Relaxed surfaces of Ba3Y2O6 (Cmce)

Miller indices refer to the conventional cell with roughly a = 6.1 Å, b = 21.2 Å, c = 6.2 Å. A slab's termination, or an adsorbate's site, needn't be the most stable one. Unless it was free, the lattice is the bulk crystal's, which may come from another functional.

A (111) slab (18 Ba, 36 O and 12 Y atoms), relaxed in PBEsol:
66
Lattice="8.7134 0 0 2.1667 10.7937 0 0 0 27.9602" pbc="T T F"
O 4.314 3.891 7.953
O 8.682 3.863 7.952
Y 2.139 4.333 8.208
Y 6.499 4.316 8.167
O 6.473 6.175 9.086
Ba 2.121 8.812 9.103
O 2.153 6.204 9.16
Ba 6.539 8.705 9.215
O 4.313 10.101 9.29
O 8.71 10.361 9.293
Ba 4.35 1.722 9.625
Ba 8.652 1.716 9.603
O 2.145 3.108 9.939
O 6.505 3.169 9.957
Ba 4.331 5.613 10.575
Ba 8.655 5.632 10.629
O 8.327 7.976 11.279
O 4.561 7.869 11.548
Y 4.349 9.956 11.5
Y 8.648 10.028 11.481
O 2.149 10.111 11.474
O 6.487 10.597 11.491
O 8.68 2.74 11.997
O 4.326 3.149 12.072
Y 2.12 3.333 12.203
Y 6.53 3.322 12.237
O 1.911 5.385 12.655
O 6.775 5.336 12.794
Ba 2.151 7.825 13.281
Ba 6.54 7.815 13.275
O 8.683 9.991 13.719
O 4.321 10.119 13.741
Ba 4.333 0.879 13.98
Ba 8.69 0.879 13.98
O 6.512 2.433 14.219
O 2.15 2.561 14.241
Ba 4.293 4.737 14.685
Ba 8.682 4.727 14.679
O 4.059 7.216 15.166
O 8.922 7.167 15.305
Y 4.304 9.231 15.724
Y 8.713 9.219 15.757
O 6.507 9.403 15.888
O 2.153 9.812 15.963
O 6.272 4.683 16.413
O 4.346 1.955 16.469
O 8.685 2.441 16.486
Y 2.186 2.525 16.479
Y 6.485 2.596 16.46
O 2.506 4.576 16.681
Ba 2.178 6.92 17.331
Ba 6.502 6.939 17.386
O 4.328 9.383 18.004
O 8.688 9.444 18.021
Ba 4.317 0.036 18.336
Ba 0.015 0.042 18.357
O 2.124 2.191 18.667
O 6.521 2.451 18.67
Ba 4.295 3.847 18.746
O 8.68 6.348 18.8
Ba 8.713 3.74 18.858
O 4.36 6.377 18.874
Y 4.334 8.236 19.793
Y 8.695 8.22 19.752
O 2.151 8.689 20.008
O 6.519 8.661 20.008

A (010) slab (12 Ba, 24 O and 8 Y atoms), relaxed in PBEsol:
44
Lattice="8.7134 0 0 0.0467 8.7133 0 0 0 24.259" pbc="T T F"
Ba 8.732 4.356 7.424
O 6.62 2.789 7.83
O 2.122 2.808 7.872
O 1.63 6.331 7.89
O 7.161 6.359 7.858
Ba 4.37 4.141 8.088
Ba 0.052 8.306 8.139
Ba 4.388 8.679 8.428
O 4.389 6.418 9.695
Y 6.639 2.248 9.836
Y 2.098 2.262 9.878
Y 2.144 6.386 9.905
Y 6.635 6.398 9.869
O 2.249 8.676 9.888
O 6.545 8.676 9.887
O 4.37 2.181 9.961
O 8.718 2.148 10.599
O 6.558 4.322 10.668
O 8.739 6.57 10.659
O 2.206 4.322 10.761
Ba 4.373 0.038 12.097
Ba 8.704 0.004 12.101
Ba 4.426 4.305 12.101
Ba 8.693 4.335 12.105
O 4.421 6.526 13.441
O 2.138 0.004 13.543
O 4.397 2.173 13.535
O 6.56 0.002 13.604
O 6.55 4.35 14.242
Y 2.322 2.108 14.333
O 0.044 2.209 14.315
O 0.067 6.506 14.314
Y 2.358 6.598 14.297
Y 6.482 6.622 14.325
Y 6.471 2.081 14.366
O 2.313 4.354 14.507
Ba 0.052 4.367 15.774
Ba 4.591 4.36 16.114
Ba 0.449 8.7 16.064
O 2.358 1.581 16.344
O 5.935 6.601 16.33
O 2.416 7.112 16.312
O 5.93 2.103 16.372
Ba 4.352 0 16.779

A (151) slab (24 Ba, 48 O and 16 Y atoms), relaxed in PBEsol with the first 36 atoms held:
88
Lattice="8.7134 0 0 2.12 15.1785 0 0 0 27.6772" pbc="T T F"
O 4.252 15.174 11.943
Ba 6.435 3.18 12.038
Ba 2.162 3.121 12.096
O 6.488 0.236 12.191
Y 4.288 0.402 12.332
Y 2.118 9.429 12.311
Y 6.432 9.46 12.281
Ba 4.263 12.505 12.321
Ba 8.62 12.505 12.321
Y 8.688 0.371 12.362
Ba 4.245 6.71 12.547
O 8.632 9.595 12.452
Ba 8.685 6.651 12.605
O 4.275 9.836 12.699
O 2.085 13.611 13.461
O 4.04 2.028 13.652
O 1.85 5.062 13.651
O 6.442 13.851 13.708
O 8.937 1.643 14.026
O 6.747 4.677 14.025
O 6.465 8.032 13.969
O 2.108 8.273 14.217
O 8.632 12.047 14.978
Ba 2.102 0.054 15.072
Ba 8.662 15.173 15.13
O 4.275 12.288 15.226
Y 2.098 6.334 15.316
Y 6.498 6.303 15.346
Ba 4.287 9.379 15.356
Ba 8.643 9.379 15.356
Y 6.475 12.423 15.396
Y 2.075 12.454 15.366
O 4.298 6.469 15.486
Ba 4.352 3.524 15.639
Ba 8.625 3.584 15.581
O 8.655 6.71 15.734
O 8.71 7.407 8.444
O 6.304 10.348 8.371
O 6.505 3.393 8.734
O 2.113 3.521 8.842
O 8.65 12.622 8.846
O 4.219 12.669 8.943
Ba 6.689 6.28 9.092
Y 4.328 3.475 9.25
Ba 1.892 6.244 9.206
Y 6.455 12.378 9.194
Y 8.65 3.377 9.275
Y 2.058 12.566 9.311
Ba 8.39 9.629 9.355
Ba 2.212 0.148 9.521
Ba 6.425 0.249 9.57
Ba 4.415 9.763 9.59
O 6.488 14.31 10.248
O 2.018 14.389 10.247
O 8.556 5.109 10.466
O 4.32 1.96 10.628
O 4.496 5.002 10.642
O 6.134 8.075 10.728
O 2.137 11.125 10.849
O 8.637 2.089 10.874
O 2.321 7.725 11.115
O 6.392 11.326 11.105
O 6.515 10.558 16.572
O 10.586 14.158 16.562
O 2.15 4.616 16.804
O 2.056 10.758 16.828
O 6.773 13.808 16.949
O 6.29 1.703 17.035
O 6.466 4.745 17.049
O 2.231 1.596 17.211
O 2.175 7.495 17.431
O 6.419 7.573 17.429
Ba 4.362 6.456 18.107
Ba 8.492 12.12 18.087
Ba 8.575 6.557 18.156
Ba 4.517 12.254 18.322
Y 6.459 3.23 18.427
Y 2.137 3.328 18.402
Y 2.135 9.317 18.367
Ba 0.181 0.461 18.471
Y 6.452 9.505 18.483
Ba 4.098 0.425 18.585
O 8.688 9.214 18.734
O 8.674 3.184 18.835
O 4.257 9.262 18.831
O 4.282 3.312 18.943
O 4.197 14.477 19.233
O 6.602 11.536 19.306

A (113) slab (36 Ba, 72 O and 24 Y atoms), relaxed in PBEsol with the first 50 atoms held:
132
Lattice="11.009 0 0 -5.1447 18.749 0 0 0 27.4656" pbc="T T F"
O 7.009 5.946 11.611
O 4.769 15.411 11.643
Ba 10.152 1.768 11.789
Ba 7.579 11.142 11.789
O -0.619 6.873 11.935
O 2.66 12.939 12.012
O -2.86 16.339 11.966
Ba 2.862 2.808 12.089
Ba 0.29 12.144 12.2
Y 4.658 13.372 12.534
Y 7.23 3.977 12.592
O 6.152 8.731 12.583
O 3.911 18.197 12.615
O 5.233 3.314 12.731
O 2.347 5.793 12.79
O 1.427 0.375 12.938
Y 0.349 5.13 12.929
O -1.477 9.659 12.907
Y -2.223 14.484 12.987
Ba 2.144 15.712 13.321
Ba 4.717 6.299 13.432
O -0.226 14.917 13.509
O 8.198 2.233 13.587
O 5.294 11.517 13.555
Ba 8.437 7.339 13.733
Ba 5.864 16.713 13.733
O 0.57 3.161 13.911
O -2.334 12.444 13.879
Ba 1.148 8.379 14.033
O 0.945 18.51 13.957
Ba -1.425 17.715 14.145
Y 8.088 0.194 14.478
Y 5.515 9.548 14.536
O 4.437 14.302 14.527
O 7.341 5.019 14.559
O 3.518 8.885 14.675
O 0.632 11.364 14.735
Y 1.206 1.306 14.931
O -0.287 5.947 14.883
Y -1.366 10.701 14.874
O -3.191 15.23 14.851
Ba 5.574 2.534 15.265
Ba 3.002 11.87 15.377
O 3.204 1.739 15.453
O 6.483 7.804 15.531
O 3.579 17.088 15.499
Ba 9.294 3.536 15.677
Ba 6.722 12.91 15.677
O -4.049 18.016 15.823
O -1.145 8.732 15.855
Ba 5.91 18.214 8.038
O 9.936 3.373 8.203
O 7.461 12.771 8.347
Ba 3.886 1.311 8.516
Ba 1.307 10.176 8.486
O 6.105 2.173 8.615
Y 8.243 2.19 8.824
O 3.496 11.414 8.841
Y 5.719 11.558 8.836
O 7.002 6.405 8.889
O 4.781 16.326 8.865
O 0.296 13.785 9.01
O -3.006 17.266 9.038
Y 0.867 3.171 9.122
Y -1.53 12.636 9.11
O 2.997 3.62 9.177
O 0.48 8.033 9.218
Ba 5.544 4.581 9.541
Ba 2.808 13.778 9.543
O 9.002 0.391 9.652
Ba 9.175 5.636 9.708
O 1.072 1.183 9.794
O 6.337 9.862 9.832
Ba 6.721 14.951 9.833
O -0.797 10.809 9.894
Ba -0.571 15.883 10.125
Ba 2.089 6.414 10.242
Y 6.297 7.748 10.467
Y 3.76 17.114 10.623
O 8.05 3.23 10.658
O 4.274 7.282 10.682
O 5.574 12.643 10.655
O 4.004 0.509 10.909
O 0.423 4.075 10.946
O 1.686 16.64 10.87
Y -0.429 8.892 11.031
O -1.987 13.562 10.96
Y -3.034 18.289 10.975
Ba 3.91 10.072 11.439
Ba 6.415 0.666 11.506
O 1.443 9.603 11.671
Ba -0.602 13.959 15.934
Ba 2.011 4.579 16.085
O 4.506 4.967 16.279
O 1.854 14.083 16.329
O 7.76 1.155 16.489
Y 6.446 5.821 16.463
O 5.499 10.546 16.532
Y 3.71 15.108 16.498
O -1.006 16.931 16.57
O 0.218 2.039 16.808
O -2.06 11.433 16.841
Y -0.368 6.929 16.888
O 1.704 7.215 16.857
Y -3.016 16.337 16.964
Ba 3.832 8.242 17.218
Ba 1.303 17.562 17.255
O 7.325 4.106 17.643
Ba 7.655 9.126 17.642
O 4.51 13.335 17.561
O -2.813 14.243 17.602
O -0.645 4.885 17.83
Ba 5.179 18.401 17.8
Ba 3.038 0.822 17.939
Ba 0.36 10.175 18.028
O 2.903 10.613 18.148
Y 4.939 11.46 18.346
O 2.82 16.022 18.297
Y 7.526 2.13 18.353
O 6.35 6.769 18.425
O -3.639 17.671 18.543
O 5.422 1.816 18.61
Y 0.154 3.106 18.629
O 2.319 3.335 18.569
O -1.42 7.757 18.642
Y -2.345 12.518 18.664
Ba 4.591 4.168 18.844
O -0.185 12.411 18.921
Ba 2 13.672 18.884
O 6.944 11.276 19.132
O 9.473 1.928 19.271
Ba 8.427 5.849 19.436

A (131) slab (18 Ba, 36 O and 12 Y atoms), relaxed in PBEsol with the first 24 atoms held:
66
Lattice="8.7134 0 0 -2.2134 12.4284 0 0 0 26.62" pbc="T T F"
Ba 4.352 1.265 11.308
Ba -0.112 10.189 11.606
Ba 4.329 10.146 11.677
O 2.132 2.937 12.294
O 4.298 7.077 12.292
O 6.488 3.231 12.475
O -0.058 7.371 12.474
Y 2.142 7.544 12.606
Y 6.455 7.566 12.569
O 4.017 12.408 12.711
O 0.2 12.126 13.167
Ba -0.047 4.582 13.31
Ba 4.31 4.582 13.31
O 6.207 9.466 13.453
O 2.39 9.183 13.909
Y 6.478 1.619 14.014
Y 2.165 1.597 14.051
O -0.035 1.792 14.147
O 2.132 5.932 14.145
O 4.322 2.086 14.328
O 6.488 6.226 14.326
Ba 2.078 11.446 14.944
Ba 6.519 11.402 15.014
Ba 4.268 7.899 15.312
Ba -0.071 12.403 8.108
Ba 4.296 12.413 8.184
O -0.051 9.618 8.333
O 4.281 9.632 8.338
Y 6.471 9.582 8.741
Y 2.115 9.6 8.814
O 6.505 5.687 9.222
O 2.098 11.673 9.18
O 2.12 5.749 9.278
O 6.483 11.627 9.255
O 2.073 1.704 9.611
Ba 4.328 6.637 9.643
O 6.524 1.721 9.723
Ba -0.063 6.653 9.694
Y 2.154 3.79 10.239
Y 6.478 3.818 10.301
O 4.31 4.083 10.602
O 6.5 8.77 10.626
O -0.037 4.116 10.652
O 2.081 8.95 10.791
Ba -0.036 1.384 11.199
Ba -0.057 7.779 15.421
O 6.539 0.213 15.829
O 2.121 0.393 15.994
O -0.056 5.047 15.968
O 4.31 5.08 16.018
Y 2.142 5.345 16.319
Y 6.466 5.373 16.381
Ba -0.03 2.51 16.926
O 2.096 7.442 16.897
Ba 4.292 2.526 16.977
O 6.547 7.46 17.009
O 6.5 3.414 17.342
O 2.116 3.477 17.398
O 4.309 9.918 17.44
O -0.077 9.964 17.365
Y 4.292 11.991 17.806
Y -0.065 12.009 17.879
O 2.126 11.96 18.282
O 6.458 11.973 18.287
Ba 2.11 9.178 18.436
Ba 6.478 9.189 18.512

A (131) slab (18 Ba, 36 O and 12 Y atoms), relaxed in PBEsol:
66
Lattice="8.7134 0 0 -2.2134 12.4284 0 0 0 27.2146" pbc="T T F"
Ba 6.036 11.383 8.272
Ba -0.182 7.813 8.537
O -0.032 5.014 8.604
O 4.298 4.852 8.911
O 6.74 0.835 9.106
Y 6.479 5.096 9.148
Y 2.142 5.224 9.21
O -0.728 10.079 9.268
O 2.127 1.184 9.438
Ba 4.401 2.116 9.774
O 4.561 10.069 9.823
O 1.715 7.177 9.887
Ba -0.016 2.284 9.989
O 6.825 6.891 10.202
Y -0.056 11.74 10.517
O 6.558 3.875 10.802
Y 4.247 11.897 10.791
O 2.095 12.039 10.921
O 6.496 12.156 10.936
O 2.088 4.347 11.097
Ba 2.393 9.141 11.326
Ba 6.381 9.204 11.444
Ba -0.146 5.63 11.905
Ba 4.446 5.586 11.926
O 4.354 2.589 12.462
O -0.029 10.654 12.491
O -0.019 2.745 12.672
O 4.142 7.951 12.806
Y 2.2 2.988 12.897
Y 6.486 3.02 12.946
O 4.321 11.112 12.883
Ba 0 0 13.607
Ba 4.357 0 13.607
O 6.329 4.993 13.639
O 0.171 7.435 13.575
O 2.179 1.317 14.332
Y 0.014 9.408 14.269
Y 4.3 9.44 14.318
O 2.358 4.478 14.408
O 6.519 9.683 14.543
O 6.529 1.775 14.723
O 2.146 9.84 14.753
Ba 2.054 6.842 15.289
Ba 6.646 6.799 15.309
Ba 0.119 3.225 15.771
Ba 4.107 3.287 15.888
O 4.413 8.082 16.118
O 0.004 0.272 16.279
O 4.405 0.39 16.293
Y 2.254 0.531 16.424
O -0.058 8.554 16.413
Y 6.556 0.689 16.698
O -0.325 5.537 17.013
Ba 6.516 10.145 17.226
O 4.785 5.252 17.328
O 1.939 2.36 17.392
Ba 2.099 10.313 17.441
O 4.373 11.245 17.776
O 7.228 2.349 17.946
Y 4.358 7.205 18.004
Y 0.021 7.333 18.067
O -0.24 11.593 18.109
O 2.202 7.576 18.303
O 6.532 7.414 18.611
Ba 6.682 4.615 18.677
Ba 0.464 1.046 18.943

A (113) slab (36 Ba, 72 O and 24 Y atoms), relaxed in PBEsol with the first 52 atoms held:
132
Lattice="11.009 0 0 -5.1447 18.749 0 0 0 27.3196" pbc="T T F"
Ba 4.717 8.334 11.488
O 8.198 4.269 11.643
O 5.294 13.552 11.611
O -0.226 16.953 11.565
Ba 0 0 11.789
Ba -2.572 9.375 11.789
O -2.334 14.48 11.935
O 6.09 1.796 12.012
O 0.57 5.197 11.966
Ba 1.148 10.415 12.089
Ba 3.72 1.001 12.2
Y 8.088 2.229 12.534
O 7.341 7.055 12.615
Y 5.515 11.584 12.592
O 4.437 16.338 12.583
O 3.518 10.92 12.731
O 0.632 13.4 12.79
O -0.287 7.982 12.938
Y -1.366 12.736 12.929
O -3.191 17.266 12.907
Y 1.206 3.342 12.987
Ba 5.574 4.57 13.321
Ba 3.002 13.905 13.432
O 3.204 3.775 13.509
O 8.724 0.375 13.555
O 6.483 9.84 13.587
Ba 9.294 5.571 13.733
Ba 6.722 14.946 13.733
O 1.096 1.302 13.879
O -1.145 10.768 13.911
O 4.375 7.368 13.957
Ba -0.567 15.986 14.033
Ba 2.005 6.572 14.145
O 7.867 3.16 14.527
Y 6.373 7.8 14.478
Y 3.8 17.155 14.536
O 5.626 12.626 14.559
O 4.061 0.222 14.735
O 1.803 16.491 14.675
O 0.238 4.088 14.851
Y -0.508 8.913 14.931
O -2.002 13.553 14.883
Y -3.081 18.308 14.874
Ba 3.859 10.141 15.265
Ba 6.432 0.728 15.377
O 7.009 5.946 15.499
O 1.489 9.346 15.453
O 4.769 15.411 15.531
Ba 10.152 1.768 15.677
Ba 7.579 11.142 15.677
O -0.619 6.873 15.823
O -2.86 16.339 15.855
Ba -1.704 7.109 8.05
Ba -4.142 16.591 8.105
O -0.059 1.423 8.159
O -2.711 10.882 8.152
Ba 2.221 8.832 8.497
O 4.396 9.831 8.565
Ba -0.397 18.026 8.644
Y 9.168 0.402 8.846
O 4.028 1.664 8.781
Y 6.548 9.801 8.803
O 6.977 0.217 8.946
O 8.219 5.18 8.865
O 5.81 14.667 8.897
Y 1.894 1.448 9.085
O 0.333 6.087 9.057
Y -0.765 10.794 9.084
O -1.979 15.659 9.057
O 1.419 11.113 9.186
Ba 6.24 2.675 9.572
O 7.262 7.986 9.634
Ba 3.744 12.199 9.555
O 4.834 17.405 9.648
Ba -0.877 3.858 9.849
O -0.593 8.82 9.79
Ba -3.456 13.202 9.868
O -2.981 18.277 9.917
O 2.651 14.541 10.25
Ba 2.757 4.959 10.327
Ba 0.279 14.245 10.394
O 9.079 1.482 10.647
Y 7.187 5.96 10.636
O 6.343 10.84 10.625
Y 4.563 15.351 10.582
O 5.165 5.274 10.726
O 1.613 2.569 10.842
O 2.373 7.794 10.801
O -1.222 11.785 10.845
Y 0.343 7.158 11.007
Y -2.248 16.472 11.109
Ba 2.162 17.814 11.578
O 2.753 12.613 15.545
Ba 2.855 2.881 16.054
Ba 0.32 12.271 16.133
O 5.33 2.878 16.253
O 6.136 8.788 16.436
Y 7.12 3.988 16.542
O 2.43 5.688 16.476
Y 4.499 13.384 16.457
O 3.789 18.191 16.478
O -0.081 14.906 16.716
O 1.315 0.301 16.804
O -1.434 9.653 16.792
Y 0.405 5.232 16.992
Y -2.123 14.574 17.036
Ba 2.003 15.928 17.306
Ba 4.657 6.465 17.396
O 8.097 2.255 17.484
O 4.984 11.508 17.52
O 0.551 3.124 17.594
O -2.256 12.443 17.633
Ba 6.062 16.75 17.742
Ba 8.621 7.338 17.813
Ba 1.368 8.517 18.017
Ba -1.354 17.848 17.977
O 3.419 14.056 18.213
O 1.217 18.472 18.204
Y 8.429 0.379 18.314
O 6.202 4.791 18.324
Y 5.75 9.694 18.33
O -0.139 6.6 18.541
O 3.909 8.688 18.574
Y -1.556 10.77 18.617
O 0.648 11.031 18.59
O -2.759 15.936 18.585
Y 1.066 1.418 18.653
O 3.209 1.483 18.768
Ba 5.472 2.442 18.927
O 10.415 0.1 19.129
O 7.768 9.499 19.114
Ba 2.89 11.942 19.162

A (201) slab (24 Ba, 48 O and 16 Y atoms), relaxed in PBEsol with the first 28 atoms held:
88
Lattice="12.624 0 0 -5.082 11.5559 0 0 0 26.8039" pbc="T T F"
O 10.407 4.342 11.508
O 3.971 3.179 12.026
O 1.023 5.103 12.026
O 7.742 8.957 12.026
O 4.794 10.881 12.026
O 0.415 8.375 12.545
Ba 0 0 12.714
Ba 9.409 2.161 12.688
Y 5.556 4.58 12.728
Y 1.986 6.976 12.701
Ba -1.867 9.394 12.74
O 7.127 3.181 12.884
O 2.748 0.674 13.402
O -0.2 2.599 13.402
O 6.519 6.452 13.402
O 3.571 8.377 13.402
O -2.865 7.213 13.92
Ba 5.532 1.389 14.063
Ba 2.259 3.462 14.09
Ba -1.014 5.535 14.116
Y 7.845 8.088 14.076
Y 4.216 10.392 14.103
O 2.302 11.266 14.259
O 10.623 0.471 14.777
O 4.719 4.325 14.777
O 1.77 6.249 14.777
O -4.134 10.103 14.777
O 10.016 3.743 15.296
O 10.837 1.17 8.085
O 4.098 6.39 8.169
Ba 0.613 1.54 8.544
O 7.522 4.313 8.596
Ba 9.852 3.341 8.701
Y 6.177 5.974 8.655
Y 2.925 8.154 8.678
O 0.854 8.873 8.847
Ba -0.746 10.853 8.83
O 3.638 1.955 9.25
O 0.392 3.898 9.312
O 7.215 7.685 9.336
O 4.048 9.732 9.446
Y 10.097 0.146 9.827
Ba 2.979 4.57 9.819
Ba 6.309 2.611 10.03
Ba -0.146 6.874 10.08
Y 8.612 9.098 10.096
O 8.623 1.613 10.21
O -2.999 11.048 10.189
O -2.387 7.891 10.548
O 5.663 5.327 10.636
O 2.648 7.283 10.614
O 11.902 1.357 10.689
O 5.106 0.073 11.102
Y 3.311 1.199 11.266
Y -0.295 3.464 11.348
Ba 5.249 8.17 11.318
Ba 8.545 5.972 11.378
Ba 2.084 10.187 11.394
Ba 7.596 4.647 15.427
Y 11.586 2.305 15.517
Ba 4.542 6.877 15.46
Ba 1.356 9.151 15.467
Y -2.539 11.498 15.497
O -0.829 10.266 15.813
O 3.224 1.961 16.054
O 7.243 7.744 16.169
O 4.227 9.606 16.189
O 6.484 2.21 16.4
O 0.548 3.762 16.508
Y 1.197 5.842 16.748
O -0.768 6.519 16.664
Ba -2.619 8.177 16.743
Ba 8.598 0.851 16.794
Ba 6.795 10.431 16.942
Y 4.798 3.362 16.951
O 5.801 5.301 17.31
O 10.972 1.773 17.51
O 2.616 7.293 17.462
O -3.425 11.268 17.485
Ba 10.624 4.461 17.835
Ba 4.987 0.115 18.07
O 8.939 6.251 18.063
Y 6.888 6.895 18.111
O 2.204 10.634 18.079
Ba 1.688 2.025 18.22
Y 3.627 9.01 18.153
O 5.709 8.649 18.642
O 4.109 2.322 18.696
